Relaxed surfaces of RbAlGd2Ta2O10 (P21/c)

Miller indices refer to the conventional cell with roughly a = 14.7 Å, b = 5.3 Å, c = 5.4 Å, beta = 89.0°. A slab's termination, or an adsorbate's site, needn't be the most stable one. Unless it was free, the lattice is the bulk crystal's, which may come from another functional.

A (11-2) slab (10 Al, 20 Gd, 100 O, 10 Rb and 20 Ta atoms), relaxed in r2SCAN+rVV10 with the first 63 atoms held:
160
Lattice="11.8617 0 0 -4.585 15.0132 0 0 0 28.8246" pbc="T T F"
O 7.506 0.844 12.133
O 5.399 12.117 12.186
O 7.018 14.314 12.187
Ta 7.329 11.997 12.292
O 7.532 10.24 12.388
O 3.218 3.093 12.529
O -2.624 12.741 12.501
Gd 9.711 3.11 12.658
O 2.904 12.777 12.702
Al 3.638 1.269 12.761
O -0.213 4.774 12.82
Rb 1.345 8.775 12.761
Gd 4.841 14.441 12.863
O 5.314 4.81 13.021
O -0.527 14.458 12.992
O 7.02 7.311 13.133
Ta 7.223 5.553 13.23
O 7.534 3.237 13.335
O 9.153 5.434 13.336
O -0.23 1.694 13.388
Ta -0.958 12.209 13.468
O 5.336 1.727 13.57
O 2.575 5.492 13.659
O -1.252 10.495 13.812
Al 7.21 1.48 13.938
Gd 1.376 3.325 13.858
Rb 4.917 8.987 13.938
Gd -3.403 14.648 14.018
O -0.776 7.479 14.064
O 7.259 12.482 14.217
O 9.083 1.234 14.306
Ta -1.07 5.765 14.408
O 2.787 1.266 14.488
O 0.681 12.54 14.54
O 2.3 14.737 14.541
Ta 2.611 12.42 14.646
O 2.814 10.663 14.743
O 10.361 3.516 14.884
O 4.52 13.164 14.855
Gd 4.993 3.533 15.013
Al 10.781 1.692 15.115
Rb 8.489 9.198 15.115
O -1.814 13.2 15.056
O 6.93 5.197 15.174
Gd 0.123 14.864 15.218
O 6.616 14.881 15.347
O 0.596 5.233 15.375
O 2.302 7.734 15.488
Ta 2.505 5.976 15.584
O 6.913 2.117 15.743
O 2.816 3.66 15.689
O 4.435 5.857 15.69
Ta 6.185 12.632 15.822
O 0.618 2.15 15.924
O 9.718 5.915 16.013
Gd 8.519 3.748 16.213
O 5.892 10.918 16.166
Al 2.491 1.903 16.292
Rb 0.199 9.41 16.292
Gd 8.325 0.058 16.372
O 6.368 7.901 16.418
O 2.541 12.905 16.572
O 4.364 1.657 16.66
O 5.38 2.933 7.834
O 3.829 5.652 7.788
Gd 7.511 2.168 8.025
O 9.039 3.812 8.185
Ta 5.024 4.609 8.572
O 9.206 0.818 8.719
O 6.715 5.368 8.662
O 3.099 0.897 8.968
O 0.345 4.226 9.039
Rb 2.184 7.748 9.163
Gd 10.742 2.52 9.261
O 6.503 0.648 9.446
O 4.872 11.836 9.43
Al 4.715 0.546 9.508
O 9.027 6.669 9.472
O -1.592 11.91 9.518
Gd 5.929 13.83 9.543
Ta 8.444 5.023 9.637
O 0.269 0.468 9.769
O 0.449 9.909 9.822
Ta 0.171 11.663 10.026
O -0.069 13.879 10.003
O 2.063 12.331 10.13
O 7.87 2.685 10.182
Gd 2.421 2.543 10.307
Gd -2.437 13.933 10.275
Al 8.311 0.852 10.413
O 4.485 4.211 10.383
O 7.579 12.505 10.415
Rb 6.123 8.523 10.536
O 10.04 4.316 10.685
Ta 0.11 5.023 10.749
O 0.023 6.801 10.657
O 4.104 14.088 10.741
Ta 3.787 11.776 10.925
O 2.052 4.911 11.001
O 4.533 1.35 11.111
O 0.351 2.763 11.148
Rb -1.949 8.738 11.083
O 10 1.3 11.259
O 7.344 5.063 11.309
O 3.579 10.032 11.297
Al 0.051 1.018 11.584
Gd 6.126 2.914 11.568
O 3.993 6.948 11.553
Gd 1.409 14.157 11.69
O 1.96 0.768 11.927
O 0.129 11.905 11.923
Ta 3.632 5.273 12.031
O 9.967 1.613 16.822
Ta 6.11 6.176 16.848
O 2.178 0.165 16.932
Ta -2.094 12.876 16.993
O 7.812 12.982 16.952
O 5.752 3.927 17.139
O -1.931 11.12 17.18
O -0.222 13.569 17.246
Gd 0.241 3.971 17.318
Al 6.132 2.173 17.433
Rb 3.79 9.442 17.381
O 5.342 13.665 17.438
Gd 0.01 0.266 17.452
O 6.444 0.277 17.632
O 2.183 5.596 17.623
O 7.817 5.64 17.784
Ta 9.669 6.204 17.896
O 9.925 3.994 18.081
O 2.238 2.588 18.183
Ta 1.46 13.072 18.25
O 7.841 2.374 18.261
O -0.323 6.03 18.301
O 5.044 6.255 18.349
O -2.379 7.947 18.286
Rb 7.351 9.851 18.407
Al 9.663 2.192 18.533
Gd 3.806 0.532 18.643
Gd 4.082 4.254 18.58
O 1.136 11.35 18.569
O -0.365 1.999 18.882
O -2.232 13.437 19.035
O 5.262 2.165 19.162
O 3.143 13.466 19.34
Ta 5.058 13.467 19.288
O 9.261 0.6 19.453
Ta 1.493 5.909 19.506
Al 1.159 2.457 19.618
O 5.406 11.759 19.587
Gd 7.023 0.759 19.745
O 0.704 14.21 19.692
O 6.875 14.125 19.832
O 0.749 4.128 19.92
Rb -0.544 9.596 19.927
O 3.108 5.377 20.206
O 1.111 7.486 20.249
O 1.917 1.011 20.377
Ta -3.219 14.163 20.464
O -2.964 13.326 21.969

A (112) slab (10 Al, 20 Gd, 100 O, 10 Rb and 20 Ta atoms), relaxed in r2SCAN+rVV10 with the first 64 atoms held:
160
Lattice="11.8617 0 0 4.8515 14.9292 0 0 0 28.9929" pbc="T T F"
Gd 9.711 0.756 12.165
O 10.118 9.793 12.19
Ta 3.649 3.065 12.295
Ta 12.048 9.647 12.252
Gd 6.033 11.959 12.359
O 4.621 14.112 12.411
O 3.942 4.799 12.509
O 10.188 14.085 12.594
O 13.956 10.286 12.685
O 7.534 0.664 12.847
O 11.649 2.284 12.843
Rb 9.635 6.271 12.865
O 7.622 10.257 12.887
O 11.736 11.878 12.883
Al 12.061 13.735 12.865
O 5.314 2.255 13.045
O 13.934 13.385 13.136
O 3.466 7.742 13.221
O 7.639 13.359 13.319
Gd 1.376 0.582 13.371
Ta 3.76 9.476 13.435
O 9.153 2.748 13.54
Ta 7.223 2.895 13.478
Gd 9.559 11.785 13.565
O 4.191 11.761 13.693
O 2.575 2.701 13.865
O 7.02 4.593 13.94
Rb 13.207 6.1 14.049
Al 15.633 13.565 14.049
O 7.532 7.607 14.157
O 11.977 9.499 14.232
O 10.361 0.439 14.404
Gd 4.993 0.415 14.532
Ta 7.329 9.306 14.62
O 5.399 9.452 14.557
Ta 10.792 2.724 14.663
Gd 13.177 11.618 14.726
O 11.765 13.77 14.778
O 11.086 4.458 14.876
O 5.47 13.744 14.961
O 9.238 9.945 15.052
O 2.816 0.322 15.214
O 6.93 1.943 15.21
Rb 4.917 5.929 15.233
Al 7.343 13.394 15.233
O 14.766 9.916 15.255
O 7.018 11.537 15.251
O 12.458 1.914 15.413
O 9.216 13.044 15.504
O 10.61 7.401 15.589
Gd 8.519 0.241 15.739
O 14.782 13.018 15.687
Ta 2.505 2.553 15.845
Ta 10.904 9.135 15.802
O 4.435 2.407 15.908
Gd 4.841 11.444 15.933
O 11.335 11.42 16.061
O 9.718 2.36 16.233
O 2.302 4.252 16.308
Rb 8.489 5.759 16.416
Al 10.914 13.224 16.416
O 2.814 7.266 16.525
O 7.259 9.158 16.6
O 5.643 0.098 16.772
O 12.914 9.051 8.014
O 11.443 11.558 8.046
O 8.256 4.036 8.622
Ta 12.97 10.729 8.652
O 13.705 12.682 8.826
Rb 10.486 7.672 8.976
O 7.789 0.951 9.277
O 4.997 8.389 9.393
O 14.893 10.423 9.535
Al 13.374 14.234 9.525
O 9.529 10.259 9.557
Ta 8.316 2.746 9.796
Rb 2.451 7.228 9.938
Ta 4.895 10.069 9.936
Gd 10.468 12.269 9.922
Gd 2.736 0.999 9.95
O 9.313 14.398 10.049
O 0.425 1.075 10.179
O 6.742 10.573 10.235
O 14.94 14.448 10.32
O 4.41 2.444 10.511
O 10.014 2.463 10.529
O 12.345 10.696 10.49
O 4.653 12.302 10.489
Al 4.909 14.128 10.605
O 11.65 4.628 10.698
O 6.724 13.937 10.802
O 8.292 8.042 10.852
O 12.302 13.725 10.882
Ta 11.947 2.912 11.038
Ta 8.446 9.83 10.986
Gd 5.902 0.863 11.109
O 1.983 2.981 11.135
Gd 14.355 12.106 11.199
O 7.307 3.033 11.366
O 8.804 12.084 11.406
O 12.268 7.976 11.672
Al 8.428 13.841 11.698
Rb 5.984 6.676 11.762
O 4.751 9.85 11.799
O 3.262 0.745 12.113
Gd 0.35 0.111 16.911
O 12.514 9.156 16.884
Ta 6.137 2.367 17.031
Gd 8.457 11.274 17.009
O 6.446 4.102 17.099
Ta 14.458 8.948 17.086
O 7.136 13.377 17.132
O 4.533 9.671 17.394
O 12.607 13.408 17.378
O 14.216 11.264 17.49
O 14.886 14.883 17.509
O 2.225 1.659 17.586
Al 14.526 13.073 17.592
O 10.079 9.596 17.72
O 7.742 1.489 17.798
O 5.476 7.094 17.836
O 4.597 12.705 17.835
O 10.039 12.587 17.947
Gd 3.734 0.009 18.081
Rb 11.982 5.403 18.101
Ta 6.12 8.693 18.191
Ta 9.683 2.076 18.321
Gd 12.12 11.197 18.284
O 11.611 1.927 18.37
O 6.718 11.019 18.42
O 5.056 2.17 18.612
O 9.419 3.776 18.796
Al 6.301 12.837 18.752
Rb 3.898 5.091 18.905
O 7.835 7.966 18.983
O 14.291 9.115 18.968
O 5.994 14.626 19.026
Ta 9.517 8.669 19.327
Gd 3.805 10.893 19.314
O 14.324 13.007 19.494
Gd 12.415 14.543 19.547
Ta 1.381 1.944 19.653
Al 9.849 12.857 19.71
O 10.06 14.6 19.732
O 1.571 3.706 19.78
O 10.671 7.412 19.785
O 8.076 12.701 19.783
O 9.396 1.034 19.915
O 5.53 9.335 19.954
O 11.46 12.328 20.115
O 3.14 1.255 20.243
Gd 16.002 14.447 20.232
O 5.365 12.341 20.382
Ta 5.033 1.802 20.485
O 9.155 9.998 20.579
Gd 7.057 10.852 20.643
O 6.742 1.234 20.995
O 12.168 1.333 21.034
O 5.049 3.457 21.135
Rb 8.078 3.643 21.223

A (012) slab (10 Al, 20 Gd, 100 O, 10 Rb and 20 Ta atoms), relaxed in r2SCAN+rVV10 with the first 62 atoms held:
160
Lattice="11.8617 0 0 0.1332 14.7789 0 0 0 28.4867" pbc="T T F"
O 10.055 0.408 12.034
O 0.391 1.937 12.043
O 10.033 3.54 11.984
O 4.834 10.88 11.995
Gd 6.033 13.051 12.143
O 0.388 9.001 12.224
Ta 0.08 4.24 12.308
O 10.118 10.886 12.323
Al 0.066 0.106 12.358
O 2.009 4.105 12.394
Rb 6.064 7.496 12.358
Ta 0.186 10.751 12.408
O 11.739 5.991 12.493
Gd 6.094 1.94 12.574
O 7.293 4.111 12.722
O 2.094 11.452 12.733
O 11.736 13.055 12.674
O 2.072 14.583 12.682
O 7.622 11.456 12.938
O 7.639 14.587 12.867
O 3.942 6.008 13.438
Gd 9.559 13.073 13.362
Ta 3.649 4.262 13.505
O 4.191 13.069 13.492
Al 3.638 0.128 13.554
O 3.218 1.965 13.616
Rb 9.635 7.517 13.554
Ta 3.76 10.773 13.603
Gd 9.711 1.961 13.746
O 3.466 9.026 13.67
O 11.632 0.448 14.241
O 11.649 3.579 14.171
O 5.336 0.451 14.426
O 7.534 1.979 14.434
O 5.314 3.582 14.375
O 0.116 10.923 14.387
Gd 1.315 13.094 14.535
O 7.532 9.043 14.615
Al 7.21 0.149 14.75
Ta 7.223 4.283 14.7
Rb 1.345 7.538 14.75
O 5.399 10.929 14.715
O 9.153 4.148 14.785
Ta 7.329 10.794 14.8
O 7.02 6.034 14.884
Gd 1.376 1.983 14.965
O 2.575 4.154 15.113
O 9.238 11.494 15.125
O 7.018 13.097 15.065
O 9.216 14.626 15.074
O 2.904 11.498 15.329
O 2.921 14.629 15.258
O 11.086 6.05 15.83
Gd 4.841 13.115 15.754
Al 10.781 0.17 15.946
Ta 10.792 4.304 15.897
Rb 4.917 7.56 15.946
O 11.335 13.112 15.884
O 10.361 2.007 16.008
Ta 10.904 10.815 15.994
Gd 4.993 2.004 16.138
O 10.61 9.069 16.061
O 1.011 4.515 7.324
O 11.468 11.901 7.937
O 1.078 9.424 8.419
O 0.604 1.607 8.468
O 1.828 13.184 8.589
Ta 1.15 3.455 8.699
Ta 1.118 11.193 8.703
Al 1.373 0.06 9.007
Rb 6.881 7.187 8.975
Gd 7.44 1.741 9.103
O 5.143 1.859 9.256
O 4.584 5.505 9.315
O 2.868 3.314 9.43
O 9.14 3.263 9.413
O 9.174 0.273 9.464
O 9.532 10.918 9.641
O 3.047 11.072 9.646
O 5.086 9.105 9.724
Gd 10.475 12.947 9.659
O 2.914 0.412 9.785
Ta 4.782 3.81 9.833
O 6.703 3.876 9.932
Rb 10.664 8.075 9.945
Al 4.741 0.156 10.079
Ta 4.904 10.84 10.112
O 0.154 3.995 10.209
Gd 10.626 1.82 10.289
O 6.742 11.423 10.253
O 4.627 13.097 10.277
O 6.702 14.744 10.32
O 0.42 14.545 10.418
Rb 2.581 7.819 10.504
O 0.474 11.485 10.505
O 8.658 5.897 10.784
Ta 8.39 4.153 11.04
Gd 2.453 13.014 10.977
Ta 8.44 10.757 11.115
Al 8.297 0.015 11.194
O 8.152 8.978 11.163
O 8.819 13.017 11.177
O 7.987 1.889 11.285
Gd 2.527 1.91 11.498
O 4.489 3.533 11.681
O 4.461 0.489 11.862
O 6.94 3.664 16.549
O 6.969 0.451 16.6
O 2.841 1.99 16.738
O 0.571 3.575 16.769
O 7.233 10.949 16.806
Gd 8.444 13.144 16.833
O 0.606 0.51 16.856
Al 2.512 0.232 17.122
O 0.637 10.999 17.061
O 4.407 4.056 17.25
Ta 2.475 4.212 17.252
O 2.782 9.123 17.329
O 2.367 13.204 17.264
Gd 8.461 2.074 17.414
Rb 8.261 7.545 17.351
Ta 2.563 10.899 17.356
O 4.579 14.689 17.407
O 9.731 4.223 17.481
O 2.248 5.972 17.498
O 4.508 11.581 17.52
O 10.035 14.551 17.58
O 10.064 11.562 17.795
Gd 0.31 13.302 18.127
O 6.656 13.129 18.226
Al 6.145 0.22 18.285
O 5.782 2.017 18.282
O 6.149 6.061 18.266
Rb 0.088 7.627 18.366
Ta 6.062 4.286 18.483
O 5.724 9.17 18.519
Ta 6.11 10.894 18.477
Gd 0.309 2.003 18.847
O 2.339 0.45 19.006
O 2.228 3.392 18.959
O 9.862 1.989 19.125
O 2.293 11.473 19.138
O 7.824 0.313 19.214
Gd 3.758 13.213 19.199
Al 9.678 0.19 19.345
O 7.803 3.773 19.254
Ta 9.701 4.374 19.381
Rb 3.964 7.266 19.443
Gd 3.96 2.037 19.546
O 9.665 6.15 19.512
Ta 9.6 11.366 19.624
O 7.799 10.879 19.681
O 11.56 14.746 19.689
O 11.385 3.891 19.953
O 4.97 4.005 19.959
O 5.352 14.758 20.001
O 5.391 11.817 20.076
O 9.415 13.169 20.203
Gd 7.022 13.347 20.417
O 10.726 10.319 20.468

A (111) slab (6 Al, 12 Gd, 60 O, 6 Rb and 12 Ta atoms), relaxed in r2SCAN+rVV10 with the first 34 atoms held:
96
Lattice="7.5333 0 0 -3.6089 15.1992 0 0 0 26.7368" pbc="T T F"
O 1.852 13.137 11.464
O -1.329 13.734 11.612
O 2.274 7.344 11.712
O 5.652 7.251 12.095
Gd -3.298 15.175 12.129
Gd 0.432 15.167 12.165
O 2.291 1.584 12.326
O 4.068 9.722 12.267
Ta -1.614 8.98 12.381
Ta 2.151 8.979 12.383
O 5.238 2.123 12.474
O -1.227 11.262 12.722
O 0.295 8.987 12.934
O 4.048 12.764 13.012
O 1.953 11.122 13.3
Rb 0.209 5.395 13.368
Rb 3.976 5.395 13.368
Al -1.596 12.994 13.368
Al 2.171 12.994 13.368
O 2.389 14.866 13.437
O 0.294 13.225 13.725
O 0.123 1.802 13.803
O -1.964 14.727 14.015
O 2.713 8.667 14.263
Ta 2.032 1.809 14.356
Ta 5.8 1.81 14.354
O -1.874 9.205 14.411
O 3.883 1.068 14.47
O 2.299 3.538 14.641
Gd 0.107 10.813 14.607
Gd 3.91 10.822 14.572
O 5.677 3.446 15.024
O -1.862 12.255 15.125
O 2.49 12.852 15.273
O 2.207 14.748 8.027
O -1.592 8.161 8.228
O 0.219 10.433 8.203
O -1.657 15.001 8.362
Gd 4.027 0.728 8.487
O 2.035 8.266 8.509
Gd -0.012 0.818 8.622
O 5.82 2.37 8.686
O 4.043 10.181 8.696
O 1.654 2.583 8.78
Ta -1.557 9.844 8.76
Ta 2.059 10.027 8.776
O 2.257 12.073 9.217
O -1.715 11.949 9.581
Al -1.609 13.745 9.62
Al 2.094 13.855 9.65
Rb 0.196 6.402 9.719
Rb 3.982 6.377 9.662
O 0.217 13.93 9.675
O 4.107 14.012 10.055
O 3.774 2.132 10.312
O 5.683 0.362 10.502
Ta 5.718 2.609 10.594
Ta 1.955 2.768 10.595
O -1.098 9.543 10.565
O 1.831 10.021 10.683
O 0.121 1.985 10.834
O 5.854 4.391 10.809
Gd 0.155 11.81 10.944
Gd 3.859 11.78 10.879
O 1.971 4.499 11.038
O 5.98 6.29 15.699
Gd -3.346 14.178 15.793
O 2.097 6.398 15.926
O 0.297 8.805 15.903
Gd 0.483 14.208 15.857
O 6.12 0.768 16.054
Ta -1.537 8.02 16.141
Ta 2.233 8.18 16.142
O 1.516 1.247 16.172
O 2.27 10.427 16.236
O 4.177 8.655 16.424
O 0.236 11.977 16.681
Rb 0.222 4.386 17.016
Rb 3.969 4.413 17.074
Al 2.247 12.134 17.087
O 4.125 12.061 17.062
Al -1.582 12.243 17.115
O -1.475 14.04 17.155
O 2.085 13.916 17.52
O 3.909 0.609 18.042
Ta 5.892 0.763 17.961
Ta 1.975 0.945 17.977
O -1.236 8.205 17.957
O 2.131 8.418 18.051
Gd 0.43 9.971 18.115
O 5.916 2.524 18.226
Gd 3.923 10.061 18.248
O -1.534 10.986 18.372
O 0.199 0.357 18.534
O 2.01 2.629 18.508
O 2.135 11.241 18.709

A (121) slab (10 Al, 20 Gd, 100 O, 10 Rb and 20 Ta atoms), relaxed in r2SCAN+rVV10 with the first 64 atoms held:
160
Lattice="11.9604 0 0 -4.5462 14.9457 0 0 0 28.606" pbc="T T F"
Gd -0.116 14.574 12.01
O 0.318 5.538 12.111
O 2.511 7.445 12.122
O 1.995 3.367 12.216
Ta 2.298 5.687 12.182
O 6.745 1.83 12.272
Ta 6.088 12.283 12.273
Gd 8.481 3.39 12.402
O 0.389 1.249 12.548
O 4.145 5.047 12.596
O 9.552 5.618 12.641
Al 2.274 1.601 12.815
O 5.841 7.548 12.804
Rb 0.001 9.074 12.815
O 6.121 10.6 12.826
O 2.411 12.53 12.989
O 7.818 13.101 13.034
O 4.159 1.953 13.082
Gd 3.482 14.759 13.228
O 9.763 1.372 13.358
Ta 5.874 5.865 13.357
Ta -2.296 12.462 13.448
O -1.993 14.781 13.414
O -2.509 10.703 13.508
O -0.316 12.61 13.519
Gd 0.118 3.574 13.62
O 5.213 13.218 13.806
O 1.213 14.847 13.847
Al 5.849 1.779 13.988
Rb 3.576 9.252 13.988
O 5.939 3.658 14.129
O 1.94 5.286 14.169
Gd 7.034 14.93 14.355
O 7.468 5.894 14.457
Ta 9.448 6.042 14.527
O -2.299 7.801 14.468
O 1.935 2.186 14.617
O 9.145 3.723 14.561
Ta 1.278 12.639 14.618
Gd 3.67 3.745 14.747
O 7.539 1.605 14.893
O -0.666 5.403 14.941
O 4.742 5.974 14.986
O 1.031 7.904 15.15
Al 9.424 1.957 15.16
Rb 7.151 9.43 15.16
O 1.311 10.956 15.171
O -2.4 12.886 15.335
O -0.651 2.309 15.428
O 3.007 13.457 15.38
Gd 3.218 0.169 15.573
O 4.953 1.728 15.704
Ta 1.064 6.221 15.702
O 9.704 0.191 15.76
Ta 4.854 12.817 15.794
O 4.641 11.059 15.853
O 6.835 12.966 15.864
Gd 7.268 3.93 15.965
O 0.949 0.257 16.192
O 0.402 13.574 16.151
Al 1.039 2.135 16.333
Rb -1.234 9.608 16.333
O 1.129 4.013 16.474
O 9.09 5.641 16.515
Rb 7.583 7.757 7.212
O 3.133 5.534 7.313
O 7.559 5.103 7.719
O 7.25 10.415 8.021
O 5.926 13.158 8.196
O -0.85 14.461 8.645
Ta 7.274 12.053 8.721
Gd 1.516 14.267 8.706
O 7.623 0.667 8.774
O 2.916 2.665 8.822
Ta 3.401 4.583 8.756
O -0.948 11.144 8.79
O -3.081 13.109 8.837
Rb 0.648 8.721 9.139
O 2.921 12.693 9.14
O 5.107 4.72 9.413
Al 3.534 1.127 9.452
O -0.252 4.814 9.497
Ta 7.235 5.108 9.458
Ta -1.266 12.705 9.54
O 6.9 6.904 9.736
Gd 4.695 14.35 9.669
O 11.609 1.144 10.004
O 5.165 1.134 10.118
O 6.988 3.136 10.098
O 2.437 5.252 10.234
Gd 0.719 3.063 10.261
O 9.001 4.898 10.264
Al 7.224 1.41 10.428
O 0.532 12.926 10.423
O -1.281 7.384 10.515
Rb 4.791 8.627 10.537
O 7.154 12.036 10.602
O 2.607 0.898 10.946
O 8.959 1.429 10.929
Ta -1.28 5.612 10.854
O 2.075 10.466 10.927
Ta 2.496 12.207 10.991
Gd -3.782 14.429 10.977
O 2.567 14.45 11.075
O 4.455 12.267 11.205
Gd 5.172 3.313 11.413
O -1.957 12.84 11.35
Al 10.599 1.381 11.634
O 6.003 14.395 11.604
O 10.855 3.245 11.726
Rb 8.295 8.452 11.677
O 6.714 4.907 11.911
Gd 6.604 0.35 16.664
Gd -1.106 4.076 16.936
O 4.365 4.061 16.866
O 2.602 6.263 16.85
Ta 4.567 6.329 16.986
O 9.09 2.583 17.1
O 4.858 8.09 17.067
Ta -3.49 12.931 17.052
O 2.708 1.954 17.229
O -0.18 6.324 17.253
O 6.57 5.692 17.352
O 8.471 11.189 17.397
Al 4.597 2.304 17.45
Rb 2.174 9.871 17.587
O -1.839 13.908 17.625
Gd 10.843 0.277 17.727
O 6.474 2.654 17.699
O 7.936 8.275 17.719
O 0.017 2.191 17.838
O 4.824 13.081 17.792
O 4.812 0.531 17.98
Ta 8.205 6.583 18.058
O -0.364 11.455 18.223
Ta -0.111 13.204 18.308
O 1.924 13.064 18.391
Gd 2.473 4.225 18.522
O 7.589 13.726 18.531
Rb 6.178 10.282 18.584
O 8.016 0.478 18.665
Al 8.652 2.127 18.813
O 4.298 5.743 18.829
Ta -0.101 6.754 19.068
O 0.402 8.436 19.115
Ta 3.545 13.572 19.111
O 4.155 2.821 19.247
Gd 5.909 4.231 19.202
Gd 2.862 0.822 19.291
O 9.874 6.627 19.278
O -1.09 4.18 19.368
Al -0.271 2.577 19.528
O 10.217 1.567 19.573
O 1.24 5.711 19.751
O 7.51 5.933 19.774
O 8.01 3.307 19.934
O -0.614 13.876 19.962
O 1.365 2.437 20.058
Gd 9.236 4.873 20.606
O 3.936 12.959 20.701

A (212) slab (10 Al, 20 Gd, 100 O, 10 Rb and 20 Ta atoms), relaxed in r2SCAN+rVV10 with the first 66 atoms held:
160
Lattice="11.8617 0 0 -2.292 15.4528 0 0 0 28.9478" pbc="T T F"
Rb 8.489 3.877 12.187
Al 7.343 11.604 12.187
Ta 6.074 0.447 12.276
O 9.216 11.216 12.401
O 2.814 5.35 12.525
O 7.667 13.442 12.453
Gd 4.841 9.57 12.58
O 2.921 11.162 12.578
O -0.527 9.526 12.703
O -0.08 15.044 12.697
O 6.368 2.128 12.753
O 7.259 7.208 12.889
O 5.448 14.984 12.893
Gd 1.509 13.281 12.959
Ta 2.611 6.958 13.242
O 0.681 7.112 13.203
Rb 0.199 3.527 13.33
Al -0.947 11.254 13.33
Ta 9.648 0.097 13.419
O 9.286 15.395 13.458
Gd 8.458 9.226 13.702
O 4.52 7.523 13.768
O 2.708 15.299 13.772
O 5.892 4.927 13.908
O 10.047 7.463 13.963
O -1.367 12.982 13.958
O 9.446 1.705 14.136
O 7.047 11.345 14.083
Gd 5.126 12.938 14.081
O 2.3 9.066 14.207
O 0.751 11.291 14.259
Ta 6.185 6.608 14.384
Rb 3.771 3.178 14.474
Al 2.625 10.904 14.474
Ta -0.936 15.2 14.563
O 4.498 10.516 14.688
O 2.949 12.742 14.74
O 9.957 4.65 14.812
Gd 0.123 8.87 14.867
O 10.064 10.462 14.865
O 1.649 1.428 15.04
O 6.616 8.826 14.99
O 7.063 14.344 14.985
O 2.541 6.508 15.176
Gd 8.652 12.581 15.246
O 0.729 14.285 15.18
Ta 9.754 6.258 15.529
O 7.825 6.412 15.49
Rb 7.342 2.828 15.618
Al 6.196 10.554 15.618
O 4.568 14.696 15.745
Ta 2.638 14.85 15.706
Gd 3.74 8.527 15.989
O -0.199 6.823 16.055
O -2.01 14.6 16.059
O 1.173 4.227 16.195
O 5.776 12.282 16.245
O 5.329 6.763 16.25
O 4.727 1.005 16.423
O 2.328 10.646 16.37
Gd 0.408 12.238 16.368
O 9.443 8.366 16.495
O 7.895 10.591 16.547
Ta 1.467 5.908 16.672
Rb 10.914 2.478 16.761
Al 9.768 10.204 16.761
Rb 8.914 6.764 7.738
O 0.091 6.889 7.842
O 4.838 8.872 8.308
O 10.265 9.046 8.377
Ta 0.115 8.403 8.783
O 2.012 8.884 9.118
O 7.472 15.002 9.086
O 3.53 6.369 9.231
O 10.788 2.497 9.288
Gd 5.825 10.637 9.272
O 0.684 15.215 9.336
O 7.571 9.043 9.439
Rb 1.021 4.767 9.557
Ta 3.758 8.1 9.597
O 4.591 12.728 9.559
Gd 2.786 14.404 9.649
O -1.497 12.578 9.787
O -0.019 10.347 9.857
Ta 10.717 0.851 9.964
Gd 9.41 10.407 10.043
O 7.561 6.168 10.146
Al 0.124 12.061 10.115
O 1.855 12.405 10.174
O 7.501 11.824 10.306
O 6.8 0.172 10.44
O 4.04 10.255 10.516
O 0.508 0.132 10.608
O 0.068 7.706 10.563
Gd 6.139 13.981 10.623
Rb 4.93 4.603 10.849
Ta 2.458 0.63 10.905
O 2.277 2.408 10.871
Ta 7.297 7.793 10.859
O 5.373 7.908 10.884
Al 3.753 11.994 11.087
O 4.353 0.494 11.332
O 9.253 8.258 11.466
Gd 1.419 9.79 11.469
O 9.694 0.794 11.551
O 2.908 8.095 11.672
O 10.59 5.562 11.793
Gd 9.817 13.527 11.759
O 3.401 13.654 11.797
O -0.086 12.09 11.91
O 7.008 9.746 12.023
O 5.446 11.936 12.037
Ta -1.012 7.293 12.09
Ta 6.222 14.584 16.795
Gd 7.278 8.259 16.976
O -0.266 9.8 17.026
O 5.412 9.597 17.115
O -1.757 11.95 17.128
O 8.712 0.85 17.192
O 1.812 8.15 17.187
O 2.353 13.683 17.301
O 7.882 13.66 17.437
O 9.742 5.649 17.52
Gd 3.865 11.947 17.564
O 3.163 5.841 17.784
Al 1.539 9.894 17.917
Rb 2.615 1.815 18.036
Ta 5.05 5.934 17.995
Ta -2.077 14.238 18.052
Gd -0.696 7.861 18.199
O -0.171 13.853 18.152
O 5.359 4.208 18.285
O 7.063 6.321 18.358
O 1.172 11.586 18.426
O 5.329 13.957 18.418
O 0.728 6.192 18.536
O 0.103 0.459 18.608
O 3.269 9.611 18.711
Gd 7.519 11.83 18.781
Al 5.08 9.49 18.901
Ta 8.653 5.652 19.033
O 9.501 9.923 19.029
O 4.744 7.503 19.168
O 5.308 11.238 19.175
Gd 2.402 7.573 19.319
O 6.889 9.126 19.349
Ta 1.57 13.78 19.308
O 0.705 9.034 19.421
Rb 6.583 1.592 19.45
O 9.399 12.986 19.495
O 4.121 0.056 19.627
Gd -0.709 11.621 19.561
O 8.489 4.088 19.798
Al 8.475 8.798 19.779
O 3.254 12.869 19.78
O 9.269 7.272 19.969
Ta 5.093 13.425 20.247
O 0.5 13.044 20.65
O 6.77 12.739 20.66
O 4.901 14.92 21.149
